Relaxed structures from a DFT study of an O vacancy in a stack of amorphous Al2O3 between Mo(110) electrodes with 6.2 more O per nm²

They can include metastable forms and reference structures, such as a clean host or a free molecule. Learned potentials proposed many of the starting structures, and made any amorphous part.

A periodic cell (Al66Mo80O113), relaxed in HSE06:
259
Lattice="10.3305 0 0 -0.961 10.8722 0 -0.2995 -0.2662 28.168" pbc="T T T"
Mo 1.651 2.468 0.041
Mo 6.545 3.843 0.04
Mo 8.834 5.856 0.026
Mo 0.996 7.808 0.005
Mo 6.941 1.151 0.149
Mo 4.286 1.707 0.128
Mo 9.437 2.957 0.054
Mo 1.084 5.314 0.121
Mo 3.487 9.909 0.08
Mo 0.875 10.631 0.141
Mo 3.625 7.258 0.197
Mo -0.407 9.578 2.147
Mo 2.988 0.716 2.208
Mo 7.972 2.022 2.231
Mo 2.722 3.441 2.181
Mo 0.032 4.086 2.248
Mo 7.722 4.803 2.196
Mo 2.46 6.147 2.223
Mo -0.189 6.895 2.237
Mo 7.49 7.531 2.181
Mo 4.867 8.175 2.204
Mo 7.3 10.178 2.155
Mo 0.331 1.406 2.272
Mo 5.351 2.731 2.265
Mo 5.099 5.445 2.255
Mo 2.183 8.875 2.292
Mo 4.649 10.825 2.254
Mo 9.436 0.381 4.415
Mo 1.525 2.411 4.443
Mo 3.925 4.451 4.433
Mo 6.321 6.497 4.413
Mo 1.031 7.863 4.405
Mo 8.697 8.555 4.442
Mo 6.843 1.056 4.467
Mo 4.178 1.722 4.465
Mo 9.201 3.126 4.458
Mo 6.575 3.748 4.459
Mo 1.267 5.164 4.454
Mo 8.95 5.818 4.466
Mo 3.672 7.176 4.455
Mo 6.077 9.22 4.455
Mo 3.459 9.881 4.457
Mo 0.781 10.562 4.46
Mo 2.714 3.413 6.642
Mo 5.092 5.431 6.622
Mo 2.449 6.121 6.641
Mo 7.509 7.561 6.604
Mo -0.428 9.569 6.599
Mo 2.993 0.673 6.702
Mo 0.311 1.418 6.652
Mo 8.005 2.03 6.694
Mo 5.397 2.688 6.677
Mo 0.045 4.104 6.696
Mo 7.723 4.807 6.671
Mo -0.223 6.851 6.708
Mo 4.884 8.137 6.688
Mo 2.226 8.829 6.71
Mo 7.259 10.243 6.716
Mo 4.679 10.804 6.774
Mo 8.826 5.947 8.731
Mo 9.698 0.483 8.836
Mo 4.213 1.628 8.843
Mo 3.909 4.268 8.83
Mo 1.349 5.125 8.834
Mo 6.126 6.242 8.774
Mo 0.991 7.986 8.778
Mo 0.894 10.556 8.838
Mo 1.594 2.369 8.876
Mo 9.23 3.329 8.874
Mo 6.641 3.577 8.899
Mo 6.035 8.795 8.919
Mo 8.729 8.787 8.875
Mo 3.562 9.712 8.944
Mo 3.578 7.113 9.035
Mo 6.853 1.148 9.138
O 7.5 7.396 10
O -0.3 4.977 10.079
O 7.229 10.262 10.081
O 5.013 0.349 10.24
O 2.639 1.113 10.17
O -0.042 2.158 10.237
O 2.313 3.851 10.226
O 4.6 5.697 10.203
O 1.721 6.671 10.194
O 4.519 8.487 10.495
O 6.494 4.173 10.929
O 7.305 1.432 11.402
Al 0.227 6.529 11.351
Al 3.701 0.358 11.58
Al 8.184 -0.063 11.834
Al 2.73 3.241 11.806
Al 5.268 5.141 11.8
Al 7.586 7.231 11.775
Al -0.089 2.158 12.018
Al 7.291 3.054 12.021
O 8.912 6.182 12.102
O 0.435 8.194 12.088
O 9.884 0.429 12.218
O 3.986 2.047 12.153
O 5.906 6.78 12.258
O 8.005 8.889 12.29
Al 4.595 8.139 12.382
O 1.292 10.453 12.354
O 8.98 3.335 12.506
Al -0.398 9.78 12.469
O 3.658 4.603 12.599
O 3.681 9.899 12.607
O 0.87 5.485 12.667
O 3.055 7.303 12.712
Al 1.997 8.817 12.817
O 1.394 2.729 12.857
O 6.064 3.782 13.293
Al 9.544 4.883 13.338
Al 2.459 5.767 13.37
O 6.556 10.507 13.524
Al 4.678 2.627 13.671
Al 7.738 9.282 14.04
O 5.055 8.559 14.149
Al 4.761 10.424 14.072
O 5.606 1.327 14.298
O -0.849 9.595 14.265
O 8.129 5.349 14.386
O 1.712 8.63 14.533
Al 1.716 3.213 14.744
O 0.048 4.058 14.775
O 3.364 2.477 14.853
Al 6.755 4.307 14.908
O 2.222 5.081 14.998
O 7.399 7.93 15.064
O 7.977 3.052 15.442
O -0.212 6.938 15.428
Al 0.134 8.711 15.478
Al 8.38 6.559 15.601
O 3.676 10.466 15.567
O 5.892 5.829 15.659
Al 5.608 7.697 15.666
Al 2.81 9.014 15.868
Al 4.68 1.459 15.977
O 5.547 3.365 16.08
Al 0.792 5.585 16.108
O 0.965 2.334 16.214
Al 9.599 3.167 16.242
O 3.886 7.709 16.354
O 1.34 9.292 16.788
Al 7.111 2.611 16.925
O 6.303 9.078 17.028
O 9.195 9.105 17.007
O 6.163 1.114 17.079
O -0.453 4.71 17.142
Al 5.556 4.927 17.236
O 8.077 6.616 17.327
O 1.705 6.41 17.439
O 3.482 1.42 17.495
O 8.78 2.106 17.576
Al 1.74 1.745 17.667
Al 7.767 8.317 17.688
O 7.087 4.18 17.838
Al 3.564 6.709 17.792
O 3.837 4.824 17.925
Al 5.67 10.484 17.907
Al 0.198 9.578 18.025
O 5.423 6.611 18.111
Al 8.658 5.192 18.519
O 1.124 0.349 18.583
O 4.139 10.009 18.608
Al 4.156 0.596 18.924
O 1.644 3.009 18.945
Al 1.09 6.833 19.059
O 7.579 0.284 19.256
Al 8.556 1.862 19.315
Al 2.92 4.208 19.265
O 2.979 7.634 19.278
O 0.299 8.521 19.409
O -0.554 6.332 19.498
O 7.571 8.135 19.489
Al 6.276 6.794 19.628
O 9.233 3.73 19.689
O 7.412 5.538 19.94
O 2.124 10.416 19.912
O 2.018 5.551 20.037
O 5.035 1.484 20.111
Al 0.427 3.084 20.238
Al 3.38 9.185 20.166
O -0.266 1.403 20.377
Al 9.169 7.844 20.374
Al 1.439 -0.015 20.456
O 7.339 2.426 20.506
O 3.626 3.582 20.723
Al 6.548 0.605 20.795
O 4.931 6.614 20.755
Al 3.157 6.618 20.949
Al 7.624 4.136 20.957
O 4.773 9.764 21.13
O -0.825 9.824 21.301
Al 5.049 2.728 21.484
O 2.641 8.165 21.687
O 1.977 0.879 21.84
Al 9.535 0.49 21.902
O 1.019 3.623 21.851
O 5.996 4.296 21.883
O 6.941 10.631 21.966
O 9.056 7.521 22.173
Al 2.76 3.924 22.277
O 8.76 4.667 22.299
O 5.978 1.462 22.377
O 3.395 5.579 22.433
Al 5.283 5.913 22.43
Al 5.848 9.257 22.432
O 8.975 2.077 22.574
O 6.215 7.522 22.688
Al -0.419 3.5 22.905
O 3.752 2.619 23.041
Al -0.979 9.136 23.124
Al 3.026 0.912 23.185
Al 7.398 1.884 23.271
Al 8.882 6.123 23.264
Al 2.219 8.55 23.352
O -0.068 0.093 23.526
O 2.816 10.198 23.692
O 0.514 8.528 23.862
O 5.346 9.265 24.16
O 7.103 3.299 24.325
O 0.006 5.745 24.262
O 5.134 5.851 24.315
O 7.938 8.997 24.34
O 7.584 6.16 24.437
O 0.149 3.024 24.464
Al 6.602 7.734 24.542
O 2.515 7.304 24.609
O 7.412 0.846 24.694
O 2.255 1.415 24.706
Al 0.517 1.265 24.754
O 2.586 4.296 24.79
Al 4.152 10.323 24.939
Al 3.49 5.864 25.047
Al 6.461 4.812 25.069
Al 3.576 2.679 25.217
Al 0.689 7.234 25.196
O 4.847 1.196 25.261
Al 7.582 10.504 25.285
Al 0.839 4.44 25.375
Al 6.33 2.163 25.524
O 5.137 3.588 25.779
O 9.974 0.421 26.027
O 1.22 5.939 26.424
O 6.579 7.762 26.459
O -0.352 8.048 26.469
O 4.178 9.581 26.526
O 7.043 5.011 26.836
O 4.064 5.897 26.768
O 0.363 3.498 26.905
O 7.326 2.343 26.982
O 2.975 2.67 26.983
O 6.833 10.423 26.966
Mo 8.399 7.907 27.885
Mo 5.887 6.399 27.973
Mo 5.699 8.957 27.993
Mo 9.409 0.304 28.101
Mo 3.866 4.261 28.158
